Relaxed surfaces of Fe9Al3S16 (P-4m2)

Miller indices refer to the conventional cell with roughly a = 7.1 Å, c = 10.0 Å. A slab's termination, or an adsorbate's site, needn't be the most stable one. Unless it was free, the lattice is the bulk crystal's, which may come from another functional.

A (001) slab (6 Al, 18 Fe and 32 S atoms, net moment 0.9 μB), relaxed in r2SCAN with the first 28 atoms held:
56
Lattice="7.0986 0 0 0 7.0986 0 0 0 32.9285" pbc="T T F"
Fe 0 0 12.064
S 3.549 1.883 13.267
Fe 1.611 3.549 13.271
Fe 5.487 3.549 13.271
S 3.549 5.216 13.267
S 0 1.788 13.364
S 0 5.31 13.364
Al 3.549 0 14.518
S 1.7 3.549 15.748
S 5.399 3.549 15.748
Fe 0 1.787 15.816
Fe 0 5.311 15.816
S 1.702 0 15.87
S 5.397 0 15.87
Al 3.549 3.549 17.058
S 0 1.702 18.246
S 0 5.397 18.246
Fe 1.787 0 18.3
Fe 5.311 0 18.3
S 3.549 1.7 18.368
S 3.549 5.399 18.368
Al 0 3.549 19.598
S 1.788 0 20.753
S 5.31 0 20.753
Fe 3.549 1.611 20.846
S 1.883 3.549 20.849
S 5.216 3.549 20.849
Fe 3.549 5.487 20.846
S 6.856 4.682 7.911
S 7.015 1.318 8.036
S 3.515 2.21 8.152
S 3.427 5.776 8.334
Al 4.733 4.033 8.537
Fe 4.884 0.464 8.621
Fe 0.027 6.533 9.306
Al 0.242 3.078 9.44
Fe 3.583 1.706 10.632
S 5.404 3.454 10.712
S 1.733 0.134 10.762
S 1.929 3.568 10.831
Fe 3.362 5.584 10.861
S 5.273 7.046 10.866
Fe 0.002 0 22.004
S 0.004 1.84 23.18
S 0.004 5.259 23.18
S 3.546 1.829 23.31
Fe 5.307 3.549 23.315
S 3.546 5.269 23.31
Fe 1.755 3.55 23.371
Al 3.567 0 24.706
Fe 0.02 1.778 25.477
Fe 0.021 5.32 25.478
S 5.563 3.55 25.729
S 1.535 3.549 25.765
S 1.618 0 25.922
S 5.512 0 25.922

A (100) slab (12 Al, 36 Fe and 64 S atoms), relaxed in r2SCAN with the first 56 atoms held:
112
Lattice="7.0986 0 0 0 19.9762 0 0 0 26.6709" pbc="T T F"
Fe 0 0 10.619
S 1.788 1.3 10.619
S 5.31 1.3 10.619
Fe 1.787 3.752 10.619
Fe 5.311 3.752 10.619
S 1.702 6.182 10.619
S 5.397 6.182 10.619
Al 3.549 7.534 10.619
Fe 0 9.988 10.619
S 1.788 11.288 10.619
S 5.31 11.288 10.619
Fe 1.787 13.74 10.619
Fe 5.311 13.74 10.619
S 1.702 16.17 10.619
S 5.397 16.17 10.619
Al 3.549 17.522 10.619
Fe 3.549 1.207 12.231
Fe 3.549 11.195 12.231
S 3.549 3.684 12.319
S 0 3.806 12.321
S 3.549 13.672 12.319
S 0 13.794 12.321
Fe 0 6.236 12.407
S 0 8.689 12.408
Fe 0 16.224 12.407
S 0 18.677 12.408
S 3.549 8.785 12.502
S 3.549 18.773 12.502
S 1.883 1.203 14.169
S 5.216 1.203 14.169
Al 0 2.454 14.169
Al 3.549 4.994 14.169
S 1.7 6.304 14.169
S 5.399 6.304 14.169
Fe 1.611 8.782 14.169
Fe 5.487 8.782 14.169
S 1.883 11.191 14.169
S 5.216 11.191 14.169
Al 0 12.442 14.169
Al 3.549 14.982 14.169
S 1.7 16.292 14.169
S 5.399 16.292 14.169
Fe 1.611 18.77 14.169
Fe 5.487 18.77 14.169
S 3.549 8.785 15.835
S 3.549 18.773 15.835
Fe 0 6.236 15.93
S 0 8.689 15.93
Fe 0 16.224 15.93
S 0 18.677 15.93
S 3.549 3.684 16.018
S 0 3.806 16.016
S 3.549 13.672 16.018
S 0 13.794 16.016
Fe 3.549 1.207 16.107
Fe 3.549 11.195 16.107
S 1.682 6.46 6.832
S 5.416 6.46 6.832
S 1.682 16.448 6.832
S 5.416 16.448 6.832
S 1.838 1.021 6.86
S 5.261 1.021 6.86
S 1.838 11.009 6.86
S 5.261 11.009 6.86
Fe 1.705 8.732 7.387
Fe 5.394 8.732 7.387
Fe 1.705 18.72 7.387
Fe 5.394 18.72 7.387
Al 3.549 5.613 7.63
Al 3.549 15.601 7.63
Al 0 1.84 7.749
Al 0 11.828 7.749
Fe 3.549 1.27 8.67
Fe 0 6.317 8.685
Fe 3.549 11.258 8.67
Fe 0 16.305 8.685
S 3.549 3.735 8.825
S 3.549 8.827 8.822
S 3.549 13.723 8.825
S 3.549 18.816 8.822
S 0 3.765 8.86
S 0 8.681 8.888
S 0 13.754 8.86
S 0 18.669 8.888
S 1.683 1.291 17.644
S 5.416 1.291 17.644
S 1.853 6.203 17.588
S 5.246 6.203 17.588
S 1.683 11.279 17.644
S 5.416 11.279 17.644
S 1.853 16.191 17.588
S 5.246 16.191 17.588
Al 3.549 7.743 17.834
Fe 0 9.842 17.84
Al 3.549 17.731 17.834
Fe 0 19.83 17.84
Fe 1.779 3.766 17.865
Fe 5.319 3.766 17.865
Fe 1.779 13.754 17.865
Fe 5.319 13.754 17.865
Fe 3.549 1.068 18.909
Fe 0 6.398 18.893
Fe 3.549 11.056 18.909
Fe 0 16.386 18.893
S 3.549 3.375 19.428
S 0 4.154 19.419
S 3.549 13.363 19.428
S 0 14.142 19.419
S 0 8.48 19.535
S 0 18.468 19.535
S 3.549 8.959 19.667
S 3.549 18.947 19.667
